Relaxed structures: Ba2CdSb2

One point defect at a time was put into Ba2CdSb2: Ba vacancy (7-fold site); Ba interstitial. The perfect cell has 30 atoms. Its lattice was held, and the atoms relaxed.

Ba2CdSb2 (Cmc21), relaxed in r2SCAN:
{"group": "Cmc2_1", "cell": {"a": 4.919, "b": 18.442, "c": 8.495}, "sites": [["Ba", "4a", 0, 0.0322, 0.998], ["Ba", "4a", 0, 0.206, 0.666], ["Cd", "4a", 0, 0.4089, 0.8481], ["Sb", "4a", 0, 0.1684, 0.2686], ["Sb", "4a", 0, 0.4365, 0.204]]}

Ba2CdSb2 (Cmc21), relaxed in r2SCAN+rVV10:
{"group": "Cmc2_1", "cell": {"a": 4.902, "b": 18.331, "c": 8.391}, "sites": [["Ba", "4a", 0, 0.0318, 0.9974], ["Ba", "4a", 0, 0.206, 0.6686], ["Cd", "4a", 0, 0.4088, 0.847], ["Sb", "4a", 0, 0.1687, 0.2673], ["Sb", "4a", 0, 0.4362, 0.2044]]}

A neutral Ba vacancy (7-fold site) in Ba2CdSb2 (Cmc21), 30-atom cell, relaxed in r2SCAN:
29
Lattice="4.919 0 -8.4948 -7.3786 9.2209 0 7.3786 9.2209 0" pbc="T T T"
Ba 2.489 8.616 -8.464
Ba 7.358 8.602 -8.382
Cd 0.028 10.898 -7.253
Cd 9.794 10.86 -7.111
Cd 4.943 10.866 -7.048
Sb 4.926 3.089 -6.751
Sb 2.458 12.297 -6.504
Sb 7.378 12.186 -6.259
Sb 9.853 8.037 -5.978
Sb 0.006 8.053 -5.991
Sb 4.912 8.046 -5.94
Ba 2.489 5.397 -5.741
Ba 4.915 14.66 -5.737
Ba 7.368 5.433 -5.578
Ba -2.461 9.856 -4.259
Ba 2.465 9.791 -4.165
Cd 5.098 7.688 -2.991
Cd 2.293 16.902 -3.039
Cd -0.021 7.522 -2.937
Sb 2.484 6.185 -2.361
Sb -2.504 6.154 -2.343
Sb 0.012 15.307 -2.193
Ba -0.004 3.618 -1.913
Sb -4.848 10.375 -1.732
Sb 0 10.402 -1.687
Sb 4.834 10.38 -1.661
Ba -2.486 13.064 -1.372
Ba 2.473 13.036 -1.238
Ba -0.006 17.934 -0.031

A neutral Ba vacancy (7-fold site) in Ba2CdSb2 (Cmc21), 30-atom cell, relaxed in PBEsol:
29
Lattice="4.8562 0 -8.3438 -7.2843 9.0446 0 7.2843 9.0446 0" pbc="T T T"
Ba 2.458 8.453 -8.312
Ba 7.265 8.432 -8.235
Cd 0.029 10.684 -7.116
Cd 9.669 10.651 -6.989
Cd 4.876 10.658 -6.947
Sb 4.862 3.051 -6.659
Sb 2.427 12.078 -6.397
Sb 7.282 11.933 -6.092
Sb 0.006 7.893 -5.887
Sb 9.724 7.873 -5.872
Sb 4.852 7.88 -5.835
Ba 2.454 5.29 -5.659
Ba 4.852 14.374 -5.651
Ba 7.275 5.316 -5.471
Ba -2.432 9.681 -4.191
Ba 2.439 9.613 -4.091
Cd 2.285 16.559 -2.966
Cd -0.025 7.399 -2.885
Cd 5.02 7.527 -2.92
Sb -2.474 6.021 -2.301
Sb 2.451 6.06 -2.33
Sb 0.016 14.995 -2.136
Ba -0.002 3.565 -1.9
Sb -4.788 10.183 -1.71
Sb 0.001 10.22 -1.661
Sb 4.771 10.196 -1.634
Ba -2.461 12.824 -1.359
Ba 2.445 12.796 -1.177
Ba -0.007 17.597 -0.027

A neutral Ba vacancy (7-fold site) in Ba2CdSb2 (Cmc21), 30-atom cell, relaxed in r2SCAN+rVV10:
29
Lattice="4.9022 0 -8.3913 -7.3533 9.1655 0 7.3533 9.1655 0" pbc="T T T"
Ba 2.482 8.574 -8.359
Ba 7.335 8.553 -8.276
Cd 0.029 10.835 -7.162
Cd 4.926 10.803 -6.958
Cd 9.76 10.798 -7.014
Sb 4.91 3.081 -6.679
Sb 2.449 12.23 -6.42
Sb 7.353 12.095 -6.119
Sb 0.004 7.999 -5.925
Sb 4.9 7.996 -5.865
Sb 9.815 7.987 -5.903
Ba 2.483 5.37 -5.705
Ba 4.894 14.575 -5.699
Ba 7.343 5.396 -5.518
Ba -2.447 9.798 -4.208
Ba 2.454 9.729 -4.111
Cd 2.292 16.788 -2.984
Cd -0.023 7.48 -2.893
Cd 5.079 7.635 -2.937
Sb -2.495 6.106 -2.304
Sb 2.473 6.142 -2.33
Sb 0.014 15.204 -2.14
Ba -0.004 3.59 -1.949
Sb -4.837 10.315 -1.728
Sb 0.002 10.351 -1.667
Sb 4.818 10.327 -1.648
Ba -2.484 12.986 -1.378
Ba 2.468 12.958 -1.208
Ba -0.008 17.841 -0.028

A neutral Ba interstitial in Ba2CdSb2 (Cmc21), 30-atom cell, relaxed in r2SCAN:
31
Lattice="4.919 0 -8.4948 -7.3786 9.2209 0 7.3786 9.2209 0" pbc="T T T"
Ba 2.404 8.914 -8.483
Ba 4.977 17.772 -8.469
Ba 7.342 8.709 -8.362
Cd 9.873 10.818 -7.28
Ba 2.408 5.649 -7.126
Cd -0.057 10.901 -7.096
Cd 4.903 10.885 -7.114
Sb 7.406 12.263 -6.564
Sb 4.846 3.089 -6.444
Sb 2.448 12.256 -6.355
Sb 0.031 7.892 -5.954
Sb 4.827 7.926 -5.987
Sb 2.501 17.219 -5.989
Ba 7.346 5.424 -5.745
Ba 4.963 14.58 -5.522
Ba 2.407 3.723 -4.219
Ba 2.441 9.635 -4.165
Ba 7.259 9.628 -4.231
Ba -2.339 9.669 -4.205
Cd 2.46 16.771 -2.981
Cd 0.05 7.377 -2.873
Cd 4.853 7.371 -2.941
Sb 0.021 15.335 -2.344
Sb -2.49 6.155 -2.137
Sb 2.461 6.1 -1.887
Sb -4.933 10.501 -1.82
Sb 0.004 10.399 -1.722
Sb 4.921 10.352 -1.727
Ba 2.393 12.906 -1.558
Ba -0.075 3.693 -1.284
Ba -2.311 13.067 -1.155

A neutral Ba interstitial in Ba2CdSb2 (Cmc21), 30-atom cell, relaxed in PBEsol:
31
Lattice="4.8562 0 -8.3438 -7.2843 9.0446 0 7.2843 9.0446 0" pbc="T T T"
Ba 2.386 8.703 -8.34
Ba 4.905 17.421 -8.315
Ba 7.25 8.557 -8.195
Cd 9.755 10.619 -7.14
Ba 2.379 5.512 -7.031
Cd -0.047 10.68 -6.986
Cd 4.826 10.67 -6.985
Sb 7.302 12.039 -6.448
Sb 4.804 3.039 -6.325
Sb 2.408 12.041 -6.238
Sb 0.038 7.741 -5.859
Sb 4.757 7.762 -5.877
Sb 2.467 16.893 -5.876
Ba 7.25 5.321 -5.662
Ba 4.898 14.296 -5.45
Ba 7.166 9.451 -4.151
Ba 2.377 3.663 -4.149
Ba -2.31 9.487 -4.123
Ba 2.41 9.457 -4.092
Cd 4.788 7.247 -2.863
Cd 2.427 16.461 -2.907
Cd 0.055 7.256 -2.809
Sb 0.019 15.023 -2.306
Sb -2.451 6.02 -2.127
Sb 2.426 5.975 -1.818
Sb -4.87 10.297 -1.759
Sb 0.007 10.21 -1.689
Sb 4.855 10.158 -1.701
Ba 2.368 12.671 -1.536
Ba -0.073 3.628 -1.278
Ba -2.293 12.812 -1.149

A neutral Ba interstitial in Ba2CdSb2 (Cmc21), 30-atom cell, relaxed in r2SCAN+rVV10:
31
Lattice="4.9022 0 -8.3913 -7.3533 9.1655 0 7.3533 9.1655 0" pbc="T T T"
Ba 2.407 8.834 -8.378
Ba 4.955 17.665 -8.362
Ba 7.315 8.681 -8.246
Cd 9.846 10.758 -7.184
Ba 2.4 5.6 -7.047
Cd -0.047 10.831 -7.013
Cd 4.875 10.821 -7.017
Sb 7.378 12.191 -6.486
Sb 4.845 3.067 -6.36
Sb 2.433 12.19 -6.253
Sb 0.035 7.846 -5.888
Sb 4.805 7.87 -5.909
Sb 2.491 17.116 -5.917
Ba 7.316 5.397 -5.714
Ba 4.947 14.491 -5.498
Ba 2.403 3.708 -4.159
Ba 7.238 9.572 -4.173
Ba -2.336 9.606 -4.144
Ba 2.431 9.571 -4.106
Cd 4.833 7.33 -2.889
Cd 2.448 16.67 -2.932
Cd 0.054 7.336 -2.834
Sb 0.017 15.234 -2.313
Sb -2.476 6.111 -2.133
Sb 2.449 6.065 -1.826
Sb -4.915 10.437 -1.77
Sb 0 10.347 -1.699
Sb 4.904 10.295 -1.712
Ba 2.391 12.837 -1.58
Ba -0.081 3.676 -1.293
Ba -2.308 12.985 -1.15
